Relaxed structures: P63/mmc MoS2(0001) on R-3 ZnPtF6(01-12)

6 cells of MoS2(0001) on 2 of ZnPtF6(01-12), with [1-100] along [01-1-1]; the film is strained by +2.6% and −2.1% in the plane and +0.4% along its normal. The learned potential PET-MAD placed the film on the substrate, for up to three pairs of terminations. DFT then relaxed up to 6 Å on each side of the interface, with the rest of the substrate held and the rest of the film rigid, and the same atoms of each slab alone.

The interface (60 F, 24 Mo, 10 Pt, 48 S and 10 Zn atoms), relaxed in r2SCAN+rVV10:
152
Lattice="0 5.3852 0 -9.7692 0 0 0 0 56" pbc="T T F"
F -6.603 4.907 7.016
F -1.718 4.907 7.016
F -8.896 0.302 8.188
F -4.011 0.302 8.188
F -8.186 2.999 8.168
F -3.301 2.999 8.168
Pt -7.329 4.661 8.742
Pt -2.444 4.661 8.742
Zn -9.69 1.945 8.927
Zn -4.805 1.945 8.927
F -6.488 0.951 9.296
F -1.604 0.951 9.296
F -5.757 3.636 9.271
F -0.873 3.636 9.271
F -8.093 4.379 10.563
F -3.208 4.379 10.563
F -8.924 1.685 10.713
F -4.04 1.685 10.713
F -6.443 2.418 11.838
F -1.558 2.418 11.838
F -5.683 5.148 11.855
F -0.798 5.148 11.855
Zn -7.335 4.13 12.413
Zn -2.45 4.13 12.413
Pt -9.762 1.435 12.456
Pt -4.877 1.435 12.456
F -8.18 0.464 13.031
F -3.296 0.464 13.031
F -8.972 3.119 13.016
F -4.087 3.119 13.016
F -5.676 1.187 14.207
F -0.791 1.187 14.207
F -6.535 3.893 14.275
F -1.651 3.893 14.275
F -8.124 1.961 15.466
F -3.24 1.961 15.466
F -8.916 4.616 15.452
F -4.031 4.616 15.452
Zn -4.885 0.955 16.043
Zn 0 0.955 16.043
Pt -7.327 3.647 16.043
Pt -2.442 3.647 16.043
F -5.738 2.679 16.634
F -0.853 2.679 16.634
F -6.529 5.334 16.62
F -1.645 5.334 16.62
F -8.118 3.402 17.811
F -3.234 3.402 17.811
F -8.978 0.723 17.879
F -4.093 0.723 17.879
F -6.473 1.446 19.055
F -1.589 1.446 19.055
F -5.682 4.176 19.07
F -0.797 4.176 19.07
Pt -4.893 0.472 19.628
Pt -0.008 0.474 19.628
Zn -7.319 3.163 19.672
Zn -2.433 3.163 19.673
F -8.972 2.143 20.217
F -4.083 2.141 20.215
F -8.211 4.878 20.237
F -3.328 4.875 20.233
F -5.721 0.206 21.366
F -0.835 0.231 21.369
F -6.533 2.888 21.489
F -1.643 2.96 21.506
F -3.253 0.913 22.693
F -8.146 0.924 22.781
F -8.864 3.631 22.778
F -3.988 3.622 22.801
Zn -4.92 5.323 23.14
Zn -0.057 5.291 23.142
Pt -7.285 2.603 23.308
Pt -2.413 2.573 23.299
F -0.844 1.545 23.865
F -5.725 1.57 23.886
F -1.544 4.218 23.939
F -6.418 4.265 23.894
F -3.191 2.171 24.98
F -8.025 2.374 25.035
S -7.469 0.796 27.407
S -4.213 0.805 27.4
S -0.955 0.81 27.4
S -9.109 3.512 27.416
S -5.838 3.501 27.397
S -2.573 3.519 27.419
Mo -5.84 1.69 28.949
Mo -9.097 1.693 28.954
Mo -2.583 1.697 28.952
Mo -7.468 4.381 28.959
Mo -4.212 4.386 28.958
Mo -0.956 4.394 28.97
S -7.466 0.809 30.504
S -4.213 0.813 30.502
S -0.956 0.821 30.509
S -9.094 3.501 30.512
S -5.839 3.497 30.505
S -2.587 3.503 30.512
S -9.095 1.66 33.599
S -5.839 1.66 33.599
S -2.582 1.66 33.599
S -7.467 4.353 33.599
S -4.21 4.353 33.599
S -0.954 4.353 33.599
Mo -7.467 0.775 35.153
Mo -4.21 0.775 35.153
Mo -0.954 0.775 35.153
Mo -9.095 3.468 35.153
Mo -5.838 3.468 35.153
Mo -2.582 3.468 35.153
S -9.095 1.66 36.706
S -5.839 1.66 36.706
S -2.582 1.66 36.706
S -7.467 4.353 36.706
S -4.21 4.353 36.706
S -0.954 4.353 36.706
S -7.462 0.773 39.833
S -4.205 0.773 39.833
S -0.949 0.773 39.833
S -9.09 3.466 39.833
S -5.834 3.466 39.833
S -2.577 3.466 39.833
Mo -9.09 1.658 41.387
Mo -5.833 1.658 41.387
Mo -2.577 1.658 41.387
Mo -7.462 4.35 41.387
Mo -4.205 4.35 41.387
Mo -0.949 4.35 41.387
S -7.462 0.773 42.941
S -4.206 0.773 42.941
S -0.949 0.773 42.941
S -9.09 3.466 42.941
S -5.834 3.466 42.941
S -2.577 3.466 42.941
S -9.092 1.658 45.987
S -5.835 1.658 45.987
S -2.579 1.658 45.987
S -7.464 4.351 45.987
S -4.207 4.351 45.987
S -0.951 4.351 45.987
Mo -7.464 0.776 47.541
Mo -4.207 0.776 47.541
Mo -0.951 0.776 47.541
Mo -9.092 3.469 47.541
Mo -5.836 3.469 47.541
Mo -2.579 3.469 47.541
S -9.091 1.659 49.095
S -5.835 1.659 49.095
S -2.578 1.659 49.095
S -7.463 4.352 49.095
S -4.207 4.352 49.095
S -0.95 4.352 49.095

The strained slab of P63/mmc MoS2(0001) alone (24 Mo and 48 S atoms), relaxed in r2SCAN+rVV10:
72
Lattice="0 5.3852 0 -9.7692 0 0 0 0 35.84" pbc="T T F"
S -7.453 0.796 7.096
S -4.196 0.796 7.096
S -0.94 0.796 7.096
S -9.081 3.489 7.096
S -5.825 3.489 7.096
S -2.568 3.489 7.096
Mo -9.082 1.68 8.65
Mo -5.825 1.68 8.649
Mo -2.569 1.679 8.65
Mo -7.453 4.372 8.65
Mo -4.197 4.372 8.65
Mo -0.941 4.372 8.65
S -7.453 0.798 10.203
S -4.197 0.798 10.203
S -0.941 0.798 10.203
S -9.082 3.491 10.204
S -5.825 3.49 10.203
S -2.569 3.49 10.203
S -9.08 1.687 13.248
S -5.824 1.687 13.248
S -2.567 1.687 13.248
S -7.452 4.38 13.248
S -4.196 4.38 13.248
S -0.939 4.38 13.248
Mo -7.452 0.802 14.801
Mo -4.195 0.802 14.801
Mo -0.939 0.802 14.801
Mo -9.08 3.495 14.801
Mo -5.824 3.495 14.801
Mo -2.567 3.495 14.801
S -9.08 1.687 16.355
S -5.824 1.687 16.355
S -2.567 1.687 16.355
S -7.452 4.38 16.355
S -4.196 4.38 16.355
S -0.939 4.38 16.355
S -7.447 0.8 19.482
S -4.191 0.8 19.482
S -0.934 0.8 19.482
S -9.075 3.493 19.482
S -5.819 3.493 19.482
S -2.562 3.493 19.482
Mo -9.075 1.685 21.036
Mo -5.819 1.685 21.036
Mo -2.562 1.685 21.036
Mo -7.447 4.377 21.036
Mo -4.191 4.377 21.036
Mo -0.934 4.377 21.036
S -7.447 0.8 22.59
S -4.191 0.8 22.59
S -0.934 0.8 22.59
S -9.075 3.493 22.59
S -5.819 3.493 22.59
S -2.563 3.493 22.59
S -9.077 1.685 25.636
S -5.821 1.685 25.636
S -2.564 1.685 25.636
S -7.449 4.378 25.636
S -4.192 4.378 25.636
S -0.936 4.378 25.636
Mo -7.449 0.803 27.19
Mo -4.193 0.803 27.19
Mo -0.936 0.803 27.19
Mo -9.077 3.496 27.19
Mo -5.821 3.496 27.19
Mo -2.564 3.496 27.19
S -9.076 1.686 28.744
S -5.82 1.686 28.744
S -2.563 1.686 28.744
S -7.448 4.379 28.744
S -4.192 4.379 28.744
S -0.935 4.379 28.744
